Relaxed crystal structures

LaSiP3 (P21/c), relaxed in r2SCAN:
{"group": "P2_1/c", "cell": {"a": 4.359, "b": 12.879, "c": 7.903, "beta": 93.63}, "sites": [["La", "4e", 0.1723, 0.1877, 0.0402], ["Si", "4e", 0.4724, 0.5542, 0.8199], ["P", "4e", 0.1601, 0.058, 0.4556], ["P", "4e", 0.3213, 0.71, 0.743], ["P", "4e", 0.3321, 0.526, 0.3986]]}

K2PdP2 (Cmcm), relaxed in r2SCAN:
{"group": "Cmcm", "cell": {"a": 12.507, "b": 6.807, "c": 6.464}, "sites": [["K", "8g", 0.1534, 0.6867, 0.25], ["Pd", "4a", 0, 0, 0], ["P", "8g", 0.0864, 0.2078, 0.25]]}

Si3P2 (C2/m), relaxed in r2SCAN:
{"group": "C2/m", "cell": {"a": 14.347, "b": 3.582, "c": 9.946, "beta": 117.06}, "sites": [["Si", "4i", 0.9767, 0, 0.0992], ["Si", "4i", 0.802, 0, 0.0611], ["Si", "4i", 0.9471, 0.5, 0.3689], ["P", "4i", 0.8364, 0, 0.3075], ["P", "4i", 0.053, 0.5, 0.2527]]}

Si3P2 (C2/m), relaxed in r2SCAN:
{"group": "C2/m", "cell": {"a": 19.723, "b": 3.588, "c": 12.433, "beta": 95.74}, "sites": [["Si", "4i", 0.7566, 0, 0.8438], ["Si", "4i", 0.8475, 0, 0.98], ["Si", "4i", 0.9583, 0, 0.9234], ["Si", "4i", 0.956, 0.5, 0.8064], ["Si", "4i", 0.8565, 0.5, 0.6843], ["Si", "4i", 0.9818, 0, 0.587], ["P", "4i", 0.6537, 0, 0.9086], ["P", "4i", 0.7489, 0.5, 0.7308], ["P", "4i", 0.0311, 0.5, 0.6793], ["P", "4i", 0.8654, 0, 0.5727]]}

Ge3P2 (C2/m), relaxed in r2SCAN:
{"group": "C2/m", "cell": {"a": 20.357, "b": 3.703, "c": 12.897, "beta": 95.82}, "sites": [["Ge", "4i", 0.755, 0, 0.8436], ["Ge", "4i", 0.847, 0, 0.9821], ["Ge", "4i", 0.9581, 0, 0.9231], ["Ge", "4i", 0.9564, 0.5, 0.8055], ["Ge", "4i", 0.8549, 0.5, 0.6831], ["Ge", "4i", 0.9813, 0, 0.5873], ["P", "4i", 0.6511, 0, 0.9054], ["P", "4i", 0.7472, 0.5, 0.7299], ["P", "4i", 0.0312, 0.5, 0.6798], ["P", "4i", 0.8645, 0, 0.5711]]}

Si3P2 (C2/m), relaxed in r2SCAN:
{"group": "C2/m", "cell": {"a": 20.335, "b": 3.595, "c": 12.745, "beta": 97.59}, "sites": [["Si", "4i", 0.7792, 0, 0.8751], ["Si", "4i", 0.8474, 0, 0.0377], ["Si", "4i", 0.9452, 0, 0.955], ["Si", "4i", 0.9188, 0.5, 0.8418], ["Si", "4i", 0.9725, 0.5, 0.6886], ["Si", "4i", 0.055, 0, 0.5343], ["P", "4i", 0.6673, 0, 0.8583], ["P", "4i", 0.8075, 0.5, 0.7808], ["P", "4i", 0.0433, 0, 0.7073], ["P", "4i", 0.8968, 0.5, 0.5344]]}

Si3P2 (C2/m), relaxed in r2SCAN:
{"group": "C2/m", "cell": {"a": 16.784, "b": 3.586, "c": 14.036, "beta": 92.79}, "sites": [["Si", "4i", 0.8626, 0, 0.959], ["Si", "4i", 0.7447, 0, 0.8623], ["Si", "4i", 0.9471, 0.5, 0.9383], ["Si", "4i", 0.9603, 0.5, 0.7704], ["Si", "4i", 0.8345, 0.5, 0.6884], ["Si", "4i", 0.9537, 0, 0.5603], ["P", "4i", 0.8347, 0, 0.1141], ["P", "4i", 0.7527, 0, 0.7027], ["P", "4i", 0.8707, 0.5, 0.5356], ["P", "4i", 0.023, 0, 0.7062]]}

K2PtP2 (Cmcm), relaxed in r2SCAN:
{"group": "Cmcm", "cell": {"a": 12.532, "b": 6.711, "c": 6.633}, "sites": [["K", "8g", 0.1518, 0.688, 0.25], ["Pt", "4a", 0, 0, 0], ["P", "8g", 0.087, 0.2006, 0.25]]}

GeSi5P4 (C2/m), relaxed in r2SCAN:
{"group": "C2/m", "cell": {"a": 19.932, "b": 3.603, "c": 12.499, "beta": 95.32}, "sites": [["Si", "4i", 0.7576, 0, 0.8444], ["Si", "4i", 0.8458, 0, 0.9817], ["Ge", "4i", 0.957, 0, 0.9221], ["Si", "4i", 0.9553, 0.5, 0.803], ["Si", "4i", 0.8573, 0.5, 0.6833], ["Si", "4i", 0.9819, 0, 0.5867], ["P", "4i", 0.6551, 0, 0.9077], ["P", "4i", 0.7512, 0.5, 0.7322], ["P", "4i", 0.0306, 0.5, 0.6779], ["P", "4i", 0.8666, 0, 0.5726]]}
